Relaxed point defects in Cd2Sn2SbP3 (C2)

Each is one defect in a periodic cell, named by the atoms that it adds and removes. Nearby atoms may have rearranged, and its site needn't be the most stable one. Unless it was free, the lattice is the bulk crystal's, which may come from another functional.

One interstitial Sb atom (Cd12P18Sb7Sn12, charge -1), loosely relaxed in r2SCAN+rVV10:
49
Lattice="3.9039 -9.0434 5.4485 3.9039 9.0434 5.4485 -5.465 0 10.9018" pbc="T T T"
P 1.546 1.528 3.937
P 1.304 -4.445 3.963
Cd -0.545 0.155 4.498
Sb 3.598 4.542 5.42
Sb 3.906 -7.554 5.478
Sb 3.95 -1.704 5.569
Cd 1.479 -2.918 6.019
Cd 1.535 2.858 6.262
P -0.32 -1.191 6.73
Sn 4.993 -5.882 7.406
Sn 4.57 0.196 7.504
Sn 4.535 6.118 7.485
P 2.503 1.482 8.172
P 2.543 7.492 8.24
P 1.43 -3.833 8.365
Sn -0.035 -5.77 8.794
Sn 0.501 0.05 8.766
Sn 0.516 6.148 8.986
Sb 3.383 -4.956 9.359
P 5.747 -0.86 9.476
P -1.383 1.578 9.52
Cd 3.415 2.894 10.092
Cd -3.258 -0.058 10.184
Cd 4.09 -2.508 10.376
Sb 1.297 -1.952 10.558
Sb 1.119 -7.403 10.777
Sb 1.333 4.494 10.995
Cd -1.003 -3.199 11.64
Cd -0.77 2.83 11.695
Cd 5.606 0.168 12.043
P -2.489 4.675 12.234
P -2.833 -1.507 12.296
P 3.56 1.613 12.337
P 3.76 -4.324 12.474
Sn 1.759 -0.13 12.814
Sn 1.843 -5.899 13.037
Sn 1.778 6.285 13.023
P -0.166 1.3 13.617
P -0.173 7.711 13.579
P -0.18 -4.526 13.666
Sn -2.205 -5.913 14.211
Sn -2.119 6.264 14.173
Sn -2.121 -0.096 14.284
P 2.515 -1.337 14.95
P 1.956 4.699 14.998
Cd 0.21 2.92 15.518
Cd 0.754 -3.076 15.571
Cd 2.882 0.092 17.088
P 0.977 1.726 17.661

One interstitial Sb atom (Cd12P18Sb7Sn12, charge -3), loosely relaxed in r2SCAN+rVV10:
49
Lattice="3.9039 -9.0434 5.4485 3.9039 9.0434 5.4485 -5.465 0 10.9018" pbc="T T T"
P 1.398 -4.263 3.961
P 1.13 1.436 3.999
Cd -0.666 -0.419 4.768
Sb 3.947 -1.418 5.524
Cd 1.743 3.004 5.941
Cd 1.775 -3.038 6.205
P -0.042 -1.469 7.013
Sn 4.555 6.208 7.44
Sn 4.673 -5.912 7.548
Sn 4.467 0.348 7.609
P 2.56 -4.616 8.032
P 2.524 1.866 8.135
P 2.471 7.415 8.104
Sn 0.599 0.352 8.625
Sn -1.744 -2.568 8.685
Sn 0.465 5.858 8.706
Sn 0.694 -6.074 8.791
P -1.348 1.778 9.385
P 4.944 -1.306 9.479
Cd 3.096 -3.036 9.941
Cd -3.12 -0.051 9.948
P -0.886 -4.631 10.061
Cd 3.333 3.304 10.127
Sb 1.086 -1.314 10.766
Sb 1.133 -7.774 10.937
Cd -0.814 3.209 11.486
Sb 0.041 6.497 11.493
Cd 5.611 -0.066 11.667
P 3.715 -4.431 11.977
Cd -0.853 -2.915 12.058
P 3.785 1.669 12.195
Sb 1.738 4.365 12.179
P -2.866 -1.34 12.267
Sn 1.819 -5.852 12.836
Sn 1.707 0.352 12.84
P -0.701 8.03 13.423
P -0.344 1.673 13.526
P -0.062 -4.482 13.857
Sn -2.171 -5.841 14.244
Sn -2.254 0.152 14.252
P 2.467 -1.211 14.589
Cd 0.793 3.215 15.259
Cd 0.794 -2.81 15.648
Sb -1.506 4.632 16.115
Sb -1.497 -7.602 16.306
Cd 2.395 0.327 16.765
P 1.124 -4.311 17.729
P 0.725 2 17.694
Sn 1.492 -2.626 19.628

One interstitial Sb atom (Cd12P18Sb7Sn12, charge +2, atomic moments summing to 0.6 μB), loosely relaxed in r2SCAN+rVV10:
49
Lattice="3.9039 -9.0434 5.4485 3.9039 9.0434 5.4485 -5.465 0 10.9018" pbc="T T T"
P 1.477 2.043 3.816
P 1.294 -4.415 4.018
Cd -1.01 -0.59 5.096
Sb 3.762 4.634 5.439
Sb 3.805 -1.466 5.469
Cd 1.754 -3.209 6.244
Cd 1.623 3.026 6.25
P -0.08 -1.583 7.148
Sn 5.065 -5.288 7.292
Sn 4.524 0.199 7.552
Sn 4.525 6.19 7.588
P 2.66 -4.648 8.217
P 2.522 1.602 8.156
P 2.518 7.634 8.157
Sb 2.927 -7.307 8.437
Sn 0.199 -5.553 8.815
Sn 0.55 0.211 8.846
Sn 0.496 6.217 8.792
P 5.181 -1.393 9.414
P -1.388 1.676 9.527
Cd 3.35 -3.079 10.132
Cd 3.403 2.929 10.151
Cd -3.222 0.053 10.257
Sb 1.136 -7.339 10.896
Sb 1.182 -1.5 10.903
Sb 1.344 4.651 10.914
Cd 5.604 -0.028 11.51
Cd -0.759 2.998 11.642
Cd -1.034 -2.992 11.695
P -2.309 5.032 12.095
P -2.92 -1.386 12.346
P 3.72 -4.352 12.352
P 3.776 1.701 12.386
Sn 1.825 0.204 12.983
Sn 1.818 -5.803 13.112
Sn 1.675 6.239 13.163
P -0.205 -4.424 13.631
P -0.235 1.528 13.63
P -0.151 7.853 13.668
Sn -2.212 -5.819 14.202
Sn -2.286 0.166 14.211
Sn -2.087 6.39 14.227
P 2.505 -1.294 14.879
P 2.083 4.703 15.103
Cd 0.576 -2.843 15.468
Cd 0.358 2.894 15.673
Sb -1.418 -7.303 16.414
Cd 2.873 -0.008 17.044
P 1.034 1.627 17.783

One interstitial Sb atom (Cd12P18Sb7Sn12, charge -2, atomic moments summing to 0.5 μB), loosely relaxed in r2SCAN+rVV10:
49
Lattice="3.9039 -9.0434 5.4485 3.9039 9.0434 5.4485 -5.465 0 10.9018" pbc="T T T"
P 1.399 -4.253 3.983
P 1.202 1.505 4.002
Cd -0.583 -0.296 4.708
Sb 3.932 -1.415 5.506
Cd 1.76 3.061 5.971
Cd 1.752 -3.016 6.231
P -0.061 -1.409 6.969
Sn 4.591 -5.961 7.506
Sn 4.569 6.218 7.457
Sn 4.473 0.35 7.581
P 2.552 -4.607 8.049
P 2.525 1.852 8.122
P 2.501 7.47 8.101
Sn -1.737 -2.561 8.632
Sn 0.599 0.352 8.636
Sn 0.494 5.946 8.688
Sn 0.695 -6.077 8.816
P -1.349 1.772 9.407
P 4.942 -1.292 9.465
Cd -3.101 -0.085 9.929
P -0.884 -4.6 10.031
Cd 3.117 -3.031 9.961
Cd 3.365 3.253 10.097
Sb 1.083 -1.328 10.77
Sb 1.154 -7.764 10.955
Sb -0.134 6.312 11.498
Cd 5.614 -0.051 11.648
Cd -0.887 3.135 11.567
P 3.717 -4.41 12.018
Cd -0.861 -2.926 12.047
Sb 1.757 4.388 12.111
P 3.792 1.68 12.211
P -2.856 -1.331 12.262
Sn 1.747 0.329 12.846
Sn 1.826 -5.851 12.866
P -0.691 7.971 13.39
P -0.283 1.659 13.562
P -0.075 -4.489 13.842
Sn -2.183 -5.831 14.243
Sn -2.225 0.169 14.231
P 2.474 -1.229 14.63
Cd 0.808 3.232 15.287
Cd 0.743 -2.858 15.657
Sb -1.489 4.654 16.128
Sb -1.492 -7.638 16.253
Cd 2.421 0.329 16.794
P 0.74 2.001 17.691
P 1.017 -4.369 17.77
Sn 1.46 -2.648 19.637

One interstitial Sn atom (Cd12P18Sb6Sn13, charge +4), loosely relaxed in r2SCAN+rVV10:
49
Lattice="3.9039 -9.0434 5.4485 3.9039 9.0434 5.4485 -5.465 0 10.9018" pbc="T T T"
P 1.341 -4.339 4.031
P 1.257 1.538 4.111
Cd -0.622 -0.107 4.683
Sb 3.9 4.531 5.476
Cd 1.602 -3.036 6.153
Cd 1.715 2.998 6.173
P -0.083 -1.314 6.885
P -0.095 4.58 7.018
Sn 4.248 -2.824 7.485
Sn 4.488 -6.168 7.58
Sn 4.663 0.533 7.584
Sn 4.545 6.215 7.561
P 2.536 7.586 8.141
P 2.543 1.696 8.187
P 2.585 -4.611 8.288
Sn 0.323 -5.859 8.811
Sn 0.571 0.254 8.772
Sn 0.548 6.242 8.806
P 5.242 -1.324 9.349
P -1.482 -4.296 9.498
P -1.458 1.611 9.457
Cd -3.269 -0.058 10.129
Cd 3.333 3.106 10.153
Cd 3.195 -3.176 10.435
Sb 1.207 -7.462 10.87
Sb 1.143 -1.435 10.863
Sb 1.127 4.605 10.939
Cd -0.935 2.907 11.587
Cd -0.976 -3.033 11.682
Cd 5.511 0.042 11.784
P -2.882 -1.425 12.263
P 3.666 1.707 12.291
Sn 1.798 -5.86 13.035
Sn 1.775 0.183 13
Sn 1.857 6.262 13.007
P -0.142 7.678 13.544
P -0.137 -4.394 13.649
P -0.257 1.567 13.641
Sn -2.336 0.206 14.065
Sn -2.132 -5.743 14.275
Sn -2.014 6.255 14.304
P 2.562 -1.285 14.916
Cd 0.879 -3.083 15.523
Cd 0.606 3.048 15.53
Sb -1.637 -7.629 16.232
Sb -1.115 -1.101 16.206
Cd 2.892 0.082 17.082
P 1.163 1.854 17.755
P 0.83 -4.322 17.882

One interstitial Sn atom (Cd12P18Sb6Sn13, charge +3, atomic moments summing to 0.6 μB), relaxed in r2SCAN+rVV10:
49
Lattice="3.9039 -9.0434 5.4485 3.9039 9.0434 5.4485 -5.465 0 10.9018" pbc="T T T"
P 1.321 -4.35 4.026
P 1.273 1.577 4.084
Cd -0.592 -0.069 4.707
Sb 3.917 4.535 5.512
Cd 1.662 -3.019 6.148
Cd 1.706 3.014 6.187
P -0.088 -1.34 6.88
Sn 4.361 -2.875 7.538
Sn 4.611 0.435 7.535
Sn 4.473 -6.12 7.567
Sn 4.54 6.247 7.584
P 2.516 -4.584 8.225
P 2.546 1.677 8.186
P 2.528 7.622 8.165
Sn 0.371 -5.91 8.834
Sn 0.562 0.244 8.755
Sn 0.53 6.259 8.803
P 5.3 -1.3 9.421
P -1.452 -4.336 9.502
P -1.43 1.642 9.458
Cd -3.242 -0.027 10.117
Cd 3.342 3.072 10.159
Cd 3.216 -3.111 10.378
Sb 1.195 -7.496 10.929
Sb 1.12 -1.429 10.868
Sb 1.168 4.618 10.913
Cd -0.944 2.987 11.575
Cd -0.997 -3.039 11.681
Cd 5.552 0.048 11.758
P -2.882 -1.391 12.263
P 3.685 1.682 12.303
P 3.793 -4.424 12.429
Sn 1.794 -5.833 13.042
Sn 1.774 0.189 13.002
Sn 1.878 6.234 13.02
P -0.208 1.634 13.603
P -0.115 7.652 13.57
P -0.167 -4.398 13.657
Sn -2.278 0.292 14.015
Sn -2.173 -5.768 14.239
Sn -1.986 6.229 14.321
P 2.506 -1.306 14.921
Cd 0.731 -3.013 15.568
Cd 0.618 3.039 15.561
Sb -1.614 -7.605 16.229
Sb -1.437 -1.22 16.202
Cd 2.892 0.022 17.095
P 1.129 1.77 17.746
P 0.973 -4.399 17.86

Sb in place of one Cd atom (Cd11P18Sb7Sn12, charge +3), relaxed in r2SCAN+rVV10:
48
Lattice="3.9039 -9.0434 5.4485 3.9039 9.0434 5.4485 -5.465 0 10.9018" pbc="T T T"
P 1.345 -4.417 4.025
P 1.277 1.645 4.066
Sb -0.657 0.073 4.722
Sb 3.896 4.595 5.454
Cd 1.778 -3.033 6.133
Cd 1.734 3.057 6.257
P -0.109 -1.332 6.835
Sn 4.469 -5.792 7.523
Sn 4.595 0.203 7.577
Sn 4.628 6.194 7.597
P 2.509 -4.378 8.186
P 2.592 1.615 8.151
P 2.577 7.648 8.192
Sn 0.513 -5.798 8.67
Sn 0.579 0.284 8.784
Sn 0.484 6.253 8.831
P -1.408 -4.356 9.451
P 5.23 -1.34 9.498
P -1.407 1.663 9.481
Cd 3.352 -2.957 10.139
Cd -3.25 -0.007 10.145
Cd 3.374 3.005 10.133
Sb 1.051 -7.397 10.946
Sb 1.143 -1.449 10.865
Sb 1.168 4.534 10.873
Cd -1.005 -3.023 11.633
Cd 5.609 0.07 11.632
Cd -1.039 3.015 11.667
P 3.814 -4.298 12.304
P -2.852 -1.366 12.31
P 3.718 1.64 12.305
Sn 1.736 0.215 13.004
Sn 1.753 6.199 12.982
Sn 1.915 -5.759 13.091
P -0.172 -4.453 13.576
P -0.189 7.629 13.639
P -0.255 1.63 13.652
Sn -2.158 -5.86 14.216
Sn -2.171 0.113 14.244
Sn -2.209 6.241 14.239
P 2.423 -1.36 14.894
Cd 0.626 -3.09 15.585
Cd 0.626 3.036 15.605
Sb -1.531 -7.509 16.343
Sb -1.502 -1.481 16.38
Cd 2.819 -0.128 17.099
P 1.08 1.658 17.75
P 1.011 -4.392 17.815

Cd in place of one P atom (Cd13P17Sb6Sn12, charge -1), relaxed in r2SCAN+rVV10:
48
Lattice="3.9039 -9.0434 5.4485 3.9039 9.0434 5.4485 -5.465 0 10.9018" pbc="T T T"
P 1.323 -4.376 3.96
Cd 1.271 1.785 4.244
Cd -0.712 -0.034 4.935
Sb 3.721 4.446 5.369
Cd 1.703 -2.892 6.054
Cd 1.576 3.027 6.639
P -0.181 -1.399 6.974
Sn 4.534 0.167 7.525
Sn 4.538 6.149 7.468
Sn 4.566 -5.628 7.6
P 2.462 -4.27 8.037
P 2.648 7.674 8.213
P 2.586 1.523 8.37
Sn 0.585 -5.784 8.705
Sn 0.519 0.167 8.85
Sn 0.576 6.323 8.802
P 5.246 -1.363 9.444
P -1.421 1.656 9.478
Cd 3.343 -2.989 10.063
Cd -3.292 -0.002 10.19
Cd 3.436 3.041 10.234
Sb 1.081 -7.399 10.905
Sb 1.201 4.593 10.876
Sb 1.184 -1.484 10.958
Cd -0.963 -3.168 11.569
Cd 5.786 -0.019 11.605
Cd -0.987 3.016 11.652
P -2.809 -1.537 12.211
P 3.907 1.621 12.311
P 3.714 -4.235 12.354
Sn 1.83 -5.806 13.042
Sn 1.908 0.245 12.999
Sn 1.776 6.192 13.062
P -0.156 1.516 13.537
P -0.192 -4.447 13.624
P -0.2 7.634 13.653
Sn -2.249 0.157 14.057
Sn -2.213 6.201 14.149
Sn -2.194 -5.863 14.215
P 2.535 -1.27 14.936
P 2.435 4.555 14.881
Cd 0.677 -2.942 15.512
Cd 0.514 2.951 15.534
Sb -1.515 -1.439 16.242
Sb -1.481 -7.374 16.401
Cd 2.846 0.016 17.151
P 1.089 -4.296 17.627
P 0.985 1.67 17.744

Cd in place of one P atom (Cd13P17Sb6Sn12, charge -3), relaxed in r2SCAN+rVV10:
48
Lattice="3.9039 -9.0434 5.4485 3.9039 9.0434 5.4485 -5.465 0 10.9018" pbc="T T T"
P -0.693 -0.788 2.945
Cd 1.012 1.207 3.728
P 1.272 -4.369 3.916
Cd -0.831 0.127 5.395
Sb 3.6 4.562 5.601
Cd 1.744 -2.911 5.99
Cd 1.282 2.586 6.088
P -0.131 -1.497 7.115
Sn 4.671 6.396 7.531
Sn 4.508 -5.701 7.564
Sn 4.471 0.135 7.642
P 2.454 -4.267 8.041
P 2.507 1.594 8.191
Sn 0.75 6.6 8.28
Sn 0.567 -5.827 8.632
Sn 0.555 0.17 8.912
P 5.236 -1.434 9.527
P -1.46 1.594 9.485
Cd 3.394 -3.185 10.188
Cd -3.319 -0.036 10.235
Cd 3.25 3.091 10.151
Sb 1.137 4.862 10.603
Sb 0.789 -7.449 10.887
Sb 1.334 -1.446 10.997
Cd -0.776 -3.217 11.444
Cd -0.879 3.099 11.527
Cd 5.786 -0.037 11.699
P -2.568 -1.561 12.16
P 3.844 1.616 12.219
P 3.671 -4.537 12.367
Sn 1.728 -5.925 13.001
Sn 1.74 6.13 13.005
Sn 1.886 0.265 13.107
P -0.125 1.664 13.534
P -0.211 -4.453 13.603
P -0.215 7.602 13.668
Sn -2.069 0.132 14.03
Sn -2.248 -5.835 14.124
Sn -2.197 6.145 14.227
P 2.403 4.497 14.839
P 2.547 -1.377 14.888
Cd 0.707 -3.034 15.543
Cd 0.368 3.059 15.643
Sb -1.549 -7.349 16.28
Sb -1.44 -1.441 16.278
Cd 2.658 -0.168 17.134
P 1.086 -4.371 17.702
P 0.901 1.611 17.736

Cd in place of one P atom (Cd13P17Sb6Sn12, charge -2, atomic moments summing to 0.5 μB), relaxed in r2SCAN+rVV10:
48
Lattice="3.9039 -9.0434 5.4485 3.9039 9.0434 5.4485 -5.465 0 10.9018" pbc="T T T"
P 1.295 -4.367 3.916
Cd 1.355 1.814 4.169
Cd -0.567 0.004 4.813
Sb 3.644 4.399 5.363
Cd 1.652 -2.903 6.03
Cd 1.513 2.931 6.595
P -0.222 -1.376 6.922
Sn 4.546 6.167 7.394
Sn 4.522 0.139 7.521
Sn 4.527 -5.641 7.568
P 2.423 -4.284 8.018
P 2.624 7.641 8.198
P 2.577 1.503 8.366
Sn 0.56 -5.813 8.72
Sn 0.546 6.305 8.75
Sn 0.511 0.134 8.828
P 5.245 -1.392 9.436
P -1.427 1.63 9.465
Cd 3.353 -3.039 10.052
Cd -3.295 -0.021 10.182
Cd 3.407 3.059 10.214
Sb 1.118 -7.477 10.87
Sb 1.206 -1.504 10.938
Sb 1.163 4.596 10.857
Cd -0.954 -3.17 11.555
Cd 5.776 -0.045 11.608
Cd -1.014 3.001 11.647
P -2.763 -1.51 12.212
P 3.684 -4.298 12.336
P 3.914 1.627 12.284
Sn 1.795 -5.857 13.012
Sn 1.928 0.239 12.974
Sn 1.768 6.186 13.044
P -0.117 1.52 13.521
P -0.219 -4.481 13.604
P -0.223 7.61 13.645
Sn -2.205 0.175 14.05
Sn -2.227 6.153 14.127
Sn -2.238 -5.879 14.2
P 2.514 -1.275 14.918
P 2.412 4.547 14.878
Cd 0.649 -2.941 15.462
Cd 0.472 2.959 15.538
Sb -1.547 -1.454 16.235
Sb -1.501 -7.393 16.378
Cd 2.852 0.011 17.136
P 1.051 -4.306 17.579
P 0.966 1.645 17.727

Cd in place of one Sn atom (Cd13P18Sb6Sn11, charge -2), relaxed in r2SCAN+rVV10:
48
Lattice="3.9039 -9.0434 5.4485 3.9039 9.0434 5.4485 -5.465 0 10.9018" pbc="T T T"
P 1.343 -4.368 3.999
P 1.301 1.616 4.043
Cd -0.536 0.001 4.7
Sb 3.839 4.619 5.427
Sb 3.932 -7.389 5.521
Cd 1.701 -3.004 6.211
Cd 1.726 2.934 6.184
P -0.167 -1.338 6.887
Sn 4.548 0.166 7.574
Sn 4.553 6.233 7.556
Cd 4.565 -5.755 7.665
P 2.468 -4.419 8.146
P 2.564 1.593 8.206
P 2.545 7.645 8.152
Sn 0.552 6.229 8.744
Sn 0.514 -5.761 8.779
Sn 0.526 0.213 8.784
P -1.499 -4.386 9.496
P 5.204 -1.402 9.465
P -1.418 1.672 9.498
Cd 3.305 -3.06 10.098
Cd -3.349 0.058 10.174
Cd 3.414 3.011 10.172
Sb 1.174 -7.45 10.879
Sb 1.178 -1.433 10.915
Sb 1.226 4.589 10.884
Cd -1.015 -3.008 11.644
Cd 5.699 0.026 11.575
Cd -0.993 3.07 11.673
P 3.78 -4.395 12.304
P -2.864 -1.344 12.33
P 3.793 1.652 12.35
Sn 1.815 -5.827 13.03
Sn 1.816 0.23 13.03
Sn 1.804 6.235 13.039
P -0.197 -4.428 13.617
P -0.22 1.585 13.624
P -0.166 7.669 13.634
Sn -2.181 6.241 14.142
Sn -2.177 -5.885 14.24
Sn -2.235 0.194 14.282
P 2.505 -1.354 14.904
Cd 0.685 -3.046 15.615
Cd 0.527 3.015 15.608
Sb -1.526 -1.501 16.348
Cd 2.914 0.011 17.089
P 1.067 -4.352 17.759
P 1.02 1.644 17.75

Sn in place of one Cd atom (Cd11P18Sb6Sn13, charge +2), loosely relaxed in r2SCAN+rVV10:
48
Lattice="3.9039 -9.0434 5.4485 3.9039 9.0434 5.4485 -5.465 0 10.9018" pbc="T T T"
P 1.333 -4.402 4.024
P 1.276 1.635 4.056
Sn -0.655 0.068 4.724
Sb 3.901 4.594 5.455
Cd 1.766 -3.026 6.15
Cd 1.738 3.039 6.232
P -0.116 -1.338 6.83
Sn 4.494 -5.81 7.545
Sn 4.578 0.207 7.579
Sn 4.604 6.209 7.592
P 2.523 -4.392 8.18
P 2.573 1.612 8.158
P 2.57 7.647 8.194
Sn 0.52 -5.801 8.693
Sn 0.561 0.257 8.771
Sn 0.504 6.247 8.813
P -1.411 -4.355 9.451
P 5.226 -1.345 9.49
P -1.414 1.659 9.474
Cd 3.354 -2.978 10.146
Cd -3.266 -0.002 10.148
Cd 3.366 3.008 10.138
Sb 1.075 -7.41 10.927
Sb 1.156 -1.445 10.871
Sb 1.168 4.55 10.882
Cd -1.001 -3.02 11.636
Cd 5.618 0.043 11.64
Cd -1.03 3.01 11.659
P 3.807 -4.323 12.311
P -2.855 -1.363 12.315
P 3.735 1.642 12.308
Sn 1.76 0.211 13.014
Sn 1.775 6.217 12.988
Sn 1.885 -5.778 13.066
P -0.174 -4.44 13.593
P -0.238 1.62 13.645
P -0.19 7.633 13.632
Sn -2.17 -5.844 14.213
Sn -2.184 0.14 14.24
Sn -2.205 6.238 14.234
P 2.444 -1.361 14.906
Cd 0.626 -3.067 15.598
Cd 0.625 3.035 15.601
Sb -1.546 -7.495 16.343
Sb -1.516 -1.467 16.373
Cd 2.839 -0.083 17.099
P 1.02 -4.392 17.806
P 1.061 1.661 17.756
